Relaxed structures: P6/mmm YCu5(11-21) on I4/mmm WSi2(101)

1 cell of YCu5(11-21) on 3 of WSi2(101), with [2-1-1-3] along [1-3-1]; the film is strained by +1.7% and −2.6% in the plane and +0.7% along its normal. The learned potential PET-MAD placed the film on the substrate, for up to three pairs of terminations. DFT then relaxed up to 6 Å on each side of the interface, with the rest of the substrate held and the rest of the film rigid, and the same atoms of each slab alone.

The strained slab of P6/mmm YCu5(11-21) alone (30 Cu and 6 Y atoms), relaxed in r2SCAN+rVV10:
36
Lattice="4.8054 4.2138 0 -4.8054 4.2138 0 0 0 25.6" pbc="T T F"
Cu -3.124 3.594 7.1
Cu -0.145 0.721 7.914
Cu -0.145 6.468 7.914
Y -0.216 3.595 7.973
Cu -2.533 5.681 7.986
Cu 2.272 5.722 7.986
Cu 2.92 3.594 8.96
Cu -1.183 1.475 10.039
Y -3.563 3.595 9.972
Cu -1.184 5.714 10.04
Cu 1.194 2.236 10.051
Cu 1.194 4.954 10.051
Cu -0.554 3.595 11.089
Cu -2.264 2.198 12.148
Y 2.564 3.595 12.139
Cu -2.264 4.99 12.149
Cu 0.148 1.487 12.154
Cu 0.148 5.701 12.154
Cu -3.991 3.593 13.223
Cu 1.489 1.485 14.267
Y -0.93 3.594 14.279
Cu 3.889 4.995 14.26
Cu 1.491 5.703 14.267
Cu -0.918 6.408 14.259
Cu 2.184 3.594 15.328
Cu 0.435 2.231 16.357
Cu 0.435 4.958 16.355
Cu -1.976 5.685 16.389
Cu 2.829 5.719 16.388
Y 0.405 7.807 16.368
Cu -1.25 3.595 17.496
Cu -0.592 1.352 18.395
Y 1.848 3.596 18.385
Cu -0.593 5.835 18.396
Cu -3.045 4.897 18.482
Cu 1.761 6.506 18.481

The interface (30 Cu, 24 Si, 12 W and 6 Y atoms), relaxed in r2SCAN+rVV10:
72
Lattice="4.8054 4.2138 0 -4.8054 4.2138 0 0 0 38.4" pbc="T T F"
Si -1.598 3.053 7.339
Si 1.606 3.053 7.339
Si 0.004 7.267 7.339
W -3.201 4.827 8.283
W 0.003 4.827 8.283
W 3.206 4.827 8.283
Si 0.003 2.4 9.18
Si -1.599 6.614 9.18
Si 1.605 6.614 9.18
Si -1.6 4.21 10.171
Si 1.604 4.21 10.171
Si 0.002 8.424 10.171
W -1.602 1.793 11.202
W 1.602 1.793 11.202
W 0 6.007 11.202
Si -3.203 3.591 12.162
Si 0.001 3.591 12.162
Si 3.204 3.591 12.162
Si -0.003 1.19 13.154
Si -1.603 5.409 13.158
Si 1.604 5.403 13.152
W -1.603 2.998 14.129
W 1.599 2.993 14.135
W -0.001 7.208 14.135
Si -3.217 4.798 15.145
Si 0.011 4.79 15.139
Si 3.205 4.792 15.147
Si -0.021 2.394 16.131
Si -1.597 6.596 16.145
Si 1.62 6.612 16.111
W -1.611 4.193 17.043
W 1.618 4.154 17.061
W -0.001 8.38 17.071
Si 0.115 5.895 17.932
Si 1.487 1.755 17.994
Si -1.628 1.788 18.06
Cu -3.091 4.087 19.332
Cu -0.491 4.07 19.519
Cu 1.648 5.202 19.675
Cu -0.175 1.348 19.794
Y -1.392 7.119 19.842
Cu -2.037 2.725 20.915
Cu -4.017 4.124 21.673
Cu -1.637 4.881 21.805
Cu 0.727 5.682 21.779
Cu 3.158 4.866 21.879
Y 0.636 2.83 22.064
Cu -0.991 6.995 22.886
Cu -0.252 0.65 23.955
Y -2.755 2.796 23.957
Cu 2.146 4.201 24.012
Cu -0.273 4.925 23.977
Cu -2.667 5.584 23.974
Cu 0.383 2.781 25.052
Cu -1.343 1.385 26.092
Cu -1.342 4.178 26.092
Cu -3.751 4.885 26.09
Cu 1.056 4.891 26.089
Y -1.359 6.996 26.106
Cu -3.049 2.781 27.152
Y -0.048 2.782 28.246
Cu -2.415 4.904 28.198
Cu 2.392 4.873 28.199
Cu 0.01 5.637 28.185
Cu 0.011 8.354 28.185
Cu 3.085 2.78 29.262
Y 1.45 6.994 30.25
Cu 1.335 1.443 30.316
Cu 1.333 4.119 30.316
Cu -1.056 4.873 30.255
Cu 3.747 4.899 30.256
Cu -0.488 2.779 31.138

The strained slab of P6/mmm YCu5(11-21) alone (30 Cu and 6 Y atoms), relaxed in r2SCAN+rVV10:
36
Lattice="4.8054 4.2138 0 -4.8054 4.2138 0 0 0 25.6" pbc="T T F"
Cu -0.575 1.49 7.116
Cu -0.575 4.093 7.115
Cu 1.786 4.77 7.188
Cu -3.019 5.027 7.188
Y -0.676 7.005 7.198
Cu -2.378 2.792 8.077
Y 0.761 2.792 9.222
Cu -4.06 4.156 9.217
Cu -1.645 4.886 9.2
Cu 3.16 4.911 9.2
Cu 0.745 5.641 9.217
Cu -1.002 7.005 10.259
Cu -0.304 0.689 11.322
Y -2.7 2.792 11.311
Cu 2.098 4.192 11.325
Cu -0.304 4.893 11.322
Cu -2.707 5.604 11.325
Cu 0.362 2.791 12.398
Cu -1.363 1.395 13.438
Cu -1.361 4.188 13.438
Cu -3.771 4.894 13.436
Cu 1.036 4.901 13.435
Y -1.379 7.006 13.452
Cu -3.069 2.791 14.498
Cu -2.435 4.914 15.544
Cu 2.372 4.883 15.545
Cu -0.01 5.647 15.531
Cu -0.009 8.364 15.531
Y -0.068 2.792 15.592
Cu 3.065 2.79 16.608
Cu -1.076 4.883 17.601
Cu 3.727 4.91 17.602
Y 1.431 7.004 17.596
Cu 1.315 1.453 17.662
Cu 1.313 4.128 17.662
Cu -0.508 2.789 18.484
